Relaxed point defects in KNaSb2Li4 (R-3m)

Each is one defect in a periodic cell, named by the atoms that it adds and removes. Nearby atoms may have rearranged, and its site needn't be the most stable one. Unless it was free, the lattice is the bulk crystal's, which may come from another functional.

Sb in place of one Na atom (K12Li48Na11Sb25, charge +2), relaxed in r2SCAN+rVV10:
96
Lattice="-9.5367 2.753 -9.1462 -2.3842 -9.6355 -9.1462 -11.9209 1.3765 9.1462" pbc="T T T"
Li -11.925 -6.885 -14.847
Na -11.919 -4.137 -13.712
Li -14.291 -5.513 -12.592
Li -9.542 -5.511 -12.595
Sb -11.921 -6.885 -11.651
Sb -7.149 -6.887 -11.675
Sb -14.317 -2.762 -11.673
Sb -9.535 -2.747 -11.679
Li -4.785 -8.29 -11.004
Li -16.68 -4.158 -11.013
Li -11.917 -4.127 -11.013
Li -9.574 0.001 -11.008
K -14.322 -5.495 -9.169
K -9.5 -5.484 -9.173
K -4.78 -5.498 -9.15
K -7.149 -1.394 -9.151
K -19.092 -5.509 -9.144
K -11.928 -1.371 -9.146
K -9.538 2.752 -9.128
Li -11.908 -6.867 -7.426
Li -2.396 -6.884 -7.265
Li -16.711 -6.844 -7.281
Li -7.148 -6.85 -7.277
Li -19.089 -2.77 -7.281
Li -14.354 -2.759 -7.29
Li -9.51 -2.764 -7.28
Li -4.771 -2.758 -7.274
Li -11.93 1.371 -7.289
Li -7.156 1.366 -7.262
Sb -9.565 -8.257 -6.57
Sb -4.784 -8.256 -6.616
Sb -11.928 -4.152 -6.585
Sb -21.468 -4.138 -6.622
Sb -16.708 -4.131 -6.607
Sb -7.151 -4.128 -6.592
Sb -14.31 -0.004 -6.607
Sb -9.538 -0.012 -6.62
Li -19.096 -5.508 -5.703
Li -14.354 -5.467 -5.693
Li -9.516 -5.487 -5.667
Li -4.756 -5.499 -5.693
Li -21.468 -1.4 -5.704
Li -16.702 -1.39 -5.693
Li -11.918 -1.351 -5.653
Li -7.141 -1.37 -5.693
Li -14.275 2.739 -5.641
Sb -11.965 -6.958 -4.654
Na -16.76 -6.886 -4.567
Na -7.098 -6.874 -4.567
Na -19.099 -2.776 -4.585
Na -4.777 -2.758 -4.565
Na -14.324 -2.71 -4.572
Na -9.509 -2.706 -4.571
Na -16.657 1.331 -4.574
Na -11.901 1.38 -4.581
Na -7.161 1.38 -4.567
Li -9.505 -8.269 -3.453
Li -16.721 -4.122 -3.502
Li -11.918 -4.134 -3.477
Li -7.135 -4.12 -3.492
Li -19.079 -0.041 -3.513
Li -14.29 0.002 -3.454
Li -2.403 -4.146 -3.447
Li -9.534 0.01 -3.445
Li -4.792 -0.01 -3.446
Sb -14.305 -5.521 -2.59
Sb -9.542 -5.516 -2.575
Sb -16.685 -1.376 -2.553
Sb -11.918 -1.381 -2.55
Sb -19.08 2.763 -2.609
Sb -7.167 -1.387 -2.526
Sb -2.398 -1.386 -2.549
Sb -14.297 2.749 -2.545
Li -11.917 -6.876 -1.889
Li -4.775 -2.759 -1.861
Li -19.061 -2.747 -1.883
Li -14.281 -2.728 -1.867
Li -9.557 -2.741 -1.87
Li -16.646 1.377 -1.867
Li -11.915 1.374 -1.887
Li -7.15 1.376 -1.871
K -11.931 -4.15 -0.004
K -7.155 -4.137 -0.015
K -14.313 -0.011 0.004
K -9.535 -0.024 -0.028
K -4.769 -0.012 0
Li -11.897 -1.426 1.862
Li -7.181 -1.427 1.854
Sb -9.542 -2.781 2.533
Sb -14.295 -2.745 2.523
Sb -16.674 1.377 2.521
Sb -11.887 1.385 2.597
Li -9.529 -0.096 3.43
Li -14.339 -0.022 3.517
Na -11.962 -1.435 4.577
Li -11.985 1.345 5.719

One interstitial Li atom (K12Li49Na12Sb24, charge +1), relaxed in r2SCAN+rVV10:
97
Lattice="-9.5367 2.753 -9.1462 -2.3842 -9.6355 -9.1462 -11.9209 1.3765 9.1462" pbc="T T T"
Li -11.934 -6.881 -14.864
Na -11.933 -4.161 -13.816
Li -14.317 -5.475 -12.565
Li -9.543 -5.524 -12.646
Sb -9.539 -2.758 -11.808
Sb -14.308 -2.748 -11.765
Sb -11.923 -6.879 -11.672
Sb -7.165 -6.885 -11.706
Li -11.908 -4.156 -11.144
Li -16.701 -4.126 -11.014
K -11.916 -1.365 -9.651
K -19.104 -5.519 -9.156
K -9.533 -5.457 -9.173
K -4.823 -5.537 -9.168
K -7.221 -1.374 -9.195
K -14.292 -5.426 -9.139
K -16.618 -1.397 -9.145
Li -2.417 -6.91 -7.366
Li -4.81 -2.766 -7.362
Li -16.706 -6.873 -7.335
Li -11.92 -6.853 -7.287
Li -7.173 -6.893 -7.298
Li -19.073 -2.768 -7.333
Li -7.193 1.353 -7.267
Li -14.358 -2.782 -7.202
Li -9.505 -2.785 -7.215
Li -11.933 1.414 -7.208
Li -11.919 -1.387 -7.043
Sb -9.525 -8.253 -6.609
Sb -4.781 -8.263 -6.615
Sb -21.485 -4.161 -6.639
Sb -16.707 -4.136 -6.609
Sb -7.163 -4.137 -6.615
Sb -11.925 -4.048 -6.511
Sb -14.232 -0.045 -6.502
Sb -9.624 -0.048 -6.514
Li -19.111 -5.523 -5.707
Li -14.332 -5.518 -5.685
Li -9.511 -5.514 -5.679
Li -4.771 -5.505 -5.726
Li -21.465 -1.384 -5.74
Li -16.713 -1.392 -5.678
Li -7.163 -1.388 -5.704
Li -14.304 2.776 -5.681
Li -11.922 -1.334 -4.808
Na -4.799 -2.742 -4.671
Na -16.718 -6.882 -4.62
Na -11.921 -6.855 -4.568
Na -7.142 -6.885 -4.579
Na -19.098 -2.767 -4.619
Na -16.678 1.371 -4.559
Na -14.403 -2.815 -4.492
Na -9.454 -2.814 -4.484
Na -7.201 1.35 -4.544
Na -11.93 1.521 -4.472
Li -2.379 -4.125 -3.727
Li -9.54 -8.256 -3.458
Li -19.071 -0.005 -3.523
Li -4.788 0.008 -3.503
Li -16.731 -4.147 -3.439
Li -7.143 -4.148 -3.447
Li -11.927 -4.115 -3.31
Li -14.299 -0.003 -3.308
Li -9.573 -0.014 -3.273
Sb -2.39 -1.373 -2.666
Sb -19.08 2.752 -2.596
Sb -14.317 -5.514 -2.544
Sb -9.538 -5.508 -2.525
Sb -16.704 -1.376 -2.541
Sb -7.156 -1.373 -2.533
Sb -14.311 2.761 -2.516
Sb -11.925 -1.376 -2.182
Li -21.433 1.393 -2.072
Li -4.792 -2.719 -2.002
Li -16.689 -6.889 -1.919
Li -11.933 -6.902 -1.865
Li -19.079 -2.745 -1.919
Li -16.715 1.384 -1.857
Li -7.126 1.397 -1.843
Li -14.344 -2.771 -1.74
Li -9.498 -2.775 -1.714
Li -11.924 1.423 -1.699
K -0.033 -0.062 -0.054
K -11.932 -4.219 0.033
K -14.392 0.036 0.036
K -4.73 -0.019 -0.024
K -9.447 0.047 0.062
Li -11.915 -1.37 1.631
Li -7.122 -1.394 1.873
Sb -14.316 -2.759 2.449
Sb -9.511 -2.76 2.489
Sb -16.733 1.371 2.511
Sb -11.916 1.406 2.487
Li -14.314 0.003 3.41
Li -9.518 0.016 3.445
Na -11.888 -1.359 4.385
Li -11.925 1.384 5.615

K in place of one Sb atom (K13Li48Na12Sb23, charge +4), relaxed in r2SCAN+rVV10:
96
Lattice="-9.5367 2.753 -9.1462 -2.3842 -9.6355 -9.1462 -11.9209 1.3765 9.1462" pbc="T T T"
Li -11.868 -6.848 -15.173
Na -11.9 -3.858 -13.491
Li -14.733 -5.2 -12.792
Li -9.092 -5.244 -12.773
Sb -7.17 -6.868 -11.559
K -11.891 -6.839 -11.608
Sb -9.536 -2.765 -11.565
Sb -14.264 -2.744 -11.565
Li -16.76 -4.068 -11.043
Li -11.918 -3.476 -10.195
K -19.174 -5.506 -9.096
K -14.582 -5.346 -9.116
K -9.246 -5.326 -9.15
K -16.736 -1.398 -9.133
K -11.781 -0.891 -8.993
Li -11.935 -6.88 -7.498
Li -16.772 -6.891 -7.386
Li -7.029 -6.877 -7.397
Li -14.284 -2.644 -7.437
Li -9.483 -2.641 -7.395
Li -19.078 -2.75 -7.246
Li -4.832 -2.781 -7.128
Sb -9.497 -8.251 -7.015
Li -2.366 -6.843 -7.047
Sb -11.903 -4.087 -7.007
Li -7.112 1.382 -7.044
Li -11.841 1.433 -6.91
Sb -16.699 -4.103 -6.612
Sb -7.145 -4.117 -6.575
Sb -14.253 0.04 -6.556
Sb -4.698 -8.237 -6.368
Sb -21.458 -4.124 -6.377
Sb -9.488 0.056 -6.369
Li -9.603 -5.533 -6.11
Li -14.281 -5.5 -5.881
Li -16.613 -1.321 -5.755
Li -11.908 -1.39 -5.676
Li -14.312 2.786 -5.68
Li -19.022 -5.474 -5.64
Li -4.786 -5.459 -5.606
Li -7.126 -1.403 -5.606
Li -21.415 -1.334 -5.639
Na -11.869 -6.845 -4.755
Na -16.622 -6.857 -4.689
Na -7.479 -6.742 -4.729
Na -9.582 -3.087 -4.724
Na -14.334 -2.806 -4.696
Na -16.741 1.409 -4.708
Na -18.82 -2.593 -4.607
Na -4.695 -2.696 -4.49
Na -12.11 1.276 -4.306
Na -6.91 1.267 -4.345
Li -9.49 -0.504 -3.645
Li -16.675 -4.121 -3.462
Li -19.052 0.023 -3.469
Li -14.396 -0.048 -3.474
Li -7.117 -4.107 -3.424
Li -2.315 -4.011 -3.393
Li -4.641 0.009 -3.376
Li -9.549 -8.265 -3.304
Li -11.94 -4.125 -3.312
Sb -14.28 -5.484 -2.678
Sb -19.047 2.777 -2.682
Sb -9.57 -5.516 -2.617
Sb -16.671 -1.362 -2.574
Sb -2.29 -1.318 -2.583
Sb -11.882 -1.339 -2.504
Sb -14.264 2.779 -2.503
Sb -7.126 -1.333 -2.41
Li -11.924 -6.874 -2.044
Li -16.624 -6.825 -1.974
Li -14.283 -2.728 -1.965
Li -21.38 1.411 -1.984
Li -16.668 1.39 -1.974
Li -9.524 -2.834 -1.893
Li -18.959 -2.678 -1.826
Li -4.709 -2.725 -1.781
Li -12.453 1.079 -1.126
Li -6.6 1.078 -1.044
K -14.21 -8.207 -0.06
K -16.55 -4.101 0.026
K -9.549 -0.304 0.028
K -18.991 0.117 0.027
K -11.972 -4.211 0.052
K -14.664 -0.196 0.121
K -4.303 -0.113 0.14
Li -7.052 -1.403 1.69
Li -11.979 -1.432 1.76
Sb -11.925 1.383 2.158
Sb -9.525 -2.76 2.532
Sb -14.309 -2.741 2.641
Sb -16.686 1.381 2.643
Li -9.521 0.032 3.257
Li -14.271 0.023 3.424
Na -11.849 -1.316 4.456
Li -11.872 1.414 5.684

One Na vacancy (K12Li48Na11Sb24, charge -1), relaxed in r2SCAN+rVV10:
95
Lattice="-9.5367 2.753 -9.1462 -2.3842 -9.6355 -9.1462 -11.9209 1.3765 9.1462" pbc="T T T"
Li -11.915 -6.878 -14.857
Na -11.915 -4.134 -13.716
Li -14.308 -5.516 -12.591
Li -9.539 -5.509 -12.581
Sb -11.922 -6.887 -11.731
Sb -7.163 -6.887 -11.658
Sb -14.294 -2.758 -11.687
Sb -9.543 -2.763 -11.658
Li -16.657 -4.147 -10.992
Li -11.921 -4.136 -11.02
Li -7.18 -4.148 -10.932
K -19.194 -5.399 -9.221
K -14.181 -5.616 -9.069
K -16.706 -1.386 -9.143
K -11.922 -1.391 -9.146
K -9.687 -5.593 -9.05
Li -11.892 1.393 -7.363
Li -16.72 -6.866 -7.3
Li -7.166 -6.879 -7.292
Li -2.378 -6.885 -7.268
Li -14.313 -2.769 -7.28
Li -9.54 -2.767 -7.293
Li -4.775 -2.757 -7.286
Li -7.151 1.381 -7.268
Li -19.07 -2.751 -7.22
Sb -9.503 -8.285 -6.611
Sb -4.756 -8.256 -6.631
Sb -21.451 -4.127 -6.562
Sb -16.686 -4.136 -6.596
Sb -11.925 -4.09 -6.606
Sb -7.158 -4.134 -6.615
Sb -14.301 0.001 -6.624
Sb -9.529 0.009 -6.631
Li -11.935 -6.891 -6.483
Li -19.068 -5.498 -5.699
Li -4.767 -5.508 -5.704
Li -21.446 -1.379 -5.699
Li -16.693 -1.379 -5.698
Li -11.916 -1.374 -5.705
Li -7.154 -1.373 -5.704
Li -14.299 2.754 -5.705
Li -14.241 -5.545 -5.552
Li -9.607 -5.549 -5.558
Na -16.692 -6.886 -4.575
Na -7.147 -6.884 -4.574
Na -9.532 -2.753 -4.575
Na -4.768 -2.752 -4.57
Na -14.309 -2.741 -4.574
Na -16.681 1.367 -4.569
Na -11.916 1.377 -4.635
Na -7.155 1.384 -4.572
Na -19.07 -2.757 -4.518
Li -9.599 -8.221 -3.591
Li -11.918 -4.206 -3.592
Li -7.149 -4.13 -3.456
Li -16.692 -4.134 -3.441
Li -2.382 -4.133 -3.44
Li -19.075 -0.006 -3.44
Li -14.297 0.003 -3.447
Li -9.545 -0.002 -3.446
Li -4.769 0.002 -3.44
Li -11.907 -6.877 -2.662
Sb -9.49 -5.482 -2.555
Sb -11.917 -1.383 -2.551
Sb -14.338 -5.484 -2.537
Sb -16.69 -1.38 -2.518
Sb -7.151 -1.366 -2.54
Sb -2.376 -1.372 -2.531
Sb -19.07 2.71 -2.537
Sb -14.306 2.758 -2.547
Li -16.674 -6.888 -1.854
Li -14.285 -2.755 -1.866
Li -4.761 -2.75 -1.856
Li -21.454 1.389 -1.853
Li -16.679 1.391 -1.863
Li -11.922 1.373 -1.929
Li -7.157 1.377 -1.875
Li -9.534 -2.72 -1.848
K -14.151 -8.173 -0.096
K -11.886 -4.287 -0.076
K -16.678 -4.136 0.001
K -19.072 0.012 0.001
K -14.285 0.009 -0.001
K -4.779 0.005 0.001
K -9.568 0.156 0.078
Li -11.922 -1.412 1.848
Li -7.169 -1.377 1.869
Sb -14.306 -2.764 2.543
Sb -16.698 1.38 2.544
Sb -9.538 -2.747 2.551
Sb -11.968 1.349 2.556
Li -14.307 -0.003 3.458
Li -9.539 0.075 3.594
Na -11.922 -1.387 4.574
Li -11.849 1.415 5.558
